Relaxed surfaces of WPt3 (Pmmn)

Miller indices refer to the conventional cell with roughly a = 5.5 Å, b = 4.5 Å, c = 4.8 Å. A slab's termination, or an adsorbate's site, needn't be the most stable one. Unless it was free, the lattice is the bulk crystal's, which may come from another functional.

A (010) slab (18 Pt and 6 W atoms), relaxed in r2SCAN:
24
Lattice="4.8507 0 0 0 5.4873 0 0 0 26.1737" pbc="T T F"
Pt 1.648 1.372 7.382
Pt 4.002 2.746 7.356
Pt 4.002 5.485 7.356
W 1.648 4.115 7.546
W 3.204 1.372 9.56
Pt 0.774 0.003 9.67
Pt 0.774 2.74 9.67
Pt 3.122 4.115 9.708
Pt 4.073 0.007 11.943
Pt 1.735 1.372 11.945
Pt 4.073 2.737 11.943
W 1.639 4.115 11.948
W 3.211 1.372 14.226
Pt 0.778 2.751 14.231
Pt 3.115 4.115 14.229
Pt 0.778 5.48 14.231
Pt 1.729 1.372 16.466
Pt 4.076 2.747 16.503
Pt 4.076 5.484 16.503
W 1.647 4.115 16.614
W 3.202 1.372 18.628
Pt 0.849 0.002 18.818
Pt 0.849 2.742 18.818
Pt 3.203 4.115 18.792

A (201) slab (30 Pt and 10 W atoms), relaxed in r2SCAN:
40
Lattice="4.5735 0 0 0 11.1457 0 0 0 25.071" pbc="T T F"
Pt 3.43 2.19 7.485
Pt 3.43 5.055 7.462
Pt 3.43 7.761 7.507
W 3.43 10.522 7.634
Pt 1.143 0.702 8.011
Pt 1.143 3.596 8.044
Pt 1.143 9.17 8.038
W 1.143 6.374 8.167
W 3.43 3.653 9.678
Pt 3.43 0.846 9.81
Pt 3.43 9.257 9.85
Pt 3.43 6.411 9.871
Pt 1.143 4.929 10.433
Pt 1.143 2.232 10.517
Pt 1.143 7.792 10.532
W 1.143 10.6 10.457
Pt 3.43 2.336 12.197
Pt 3.43 5.036 12.174
W 3.43 7.842 12.178
Pt 3.43 10.637 12.169
Pt 1.143 0.848 12.902
W 1.143 3.643 12.893
Pt 1.143 6.449 12.897
Pt 1.143 9.149 12.874
Pt 3.43 3.693 14.539
W 3.43 0.885 14.614
Pt 3.43 6.556 14.638
Pt 3.43 9.253 14.554
Pt 1.143 2.229 15.221
Pt 1.143 5.074 15.2
Pt 1.143 10.639 15.261
W 1.143 7.832 15.393
W 3.43 5.111 16.904
Pt 3.43 2.315 17.033
Pt 3.43 7.889 17.027
Pt 3.43 10.783 17.06
W 1.143 0.963 17.437
Pt 1.143 3.725 17.564
Pt 1.143 6.431 17.609
Pt 1.143 9.295 17.586

A (101) slab (18 Pt and 6 W atoms), relaxed in r2SCAN:
24
Lattice="4.5735 0 0 0 7.3239 0 0 0 24.8808" pbc="T T F"
Pt 3.43 0.153 7.466
Pt 1.143 5.934 7.658
Pt 3.43 2.704 8.302
W 1.143 1.148 8.541
W 3.43 5.33 9.041
Pt 1.143 3.788 9.313
Pt 3.43 0.646 10.131
Pt 1.143 6.334 10.267
Pt 3.43 3.336 11.011
Pt 1.143 1.717 11.221
Pt 3.43 5.882 11.858
W 1.143 4.317 12.122
W 3.43 1.21 12.759
Pt 1.143 6.969 13.023
Pt 3.43 3.81 13.66
Pt 1.143 2.19 13.87
Pt 3.43 6.516 14.614
Pt 1.143 4.88 14.75
Pt 3.43 1.738 15.568
W 1.143 0.196 15.839
W 3.43 4.379 16.34
Pt 1.143 2.822 16.579
Pt 3.43 6.917 17.223
Pt 1.143 5.373 17.415
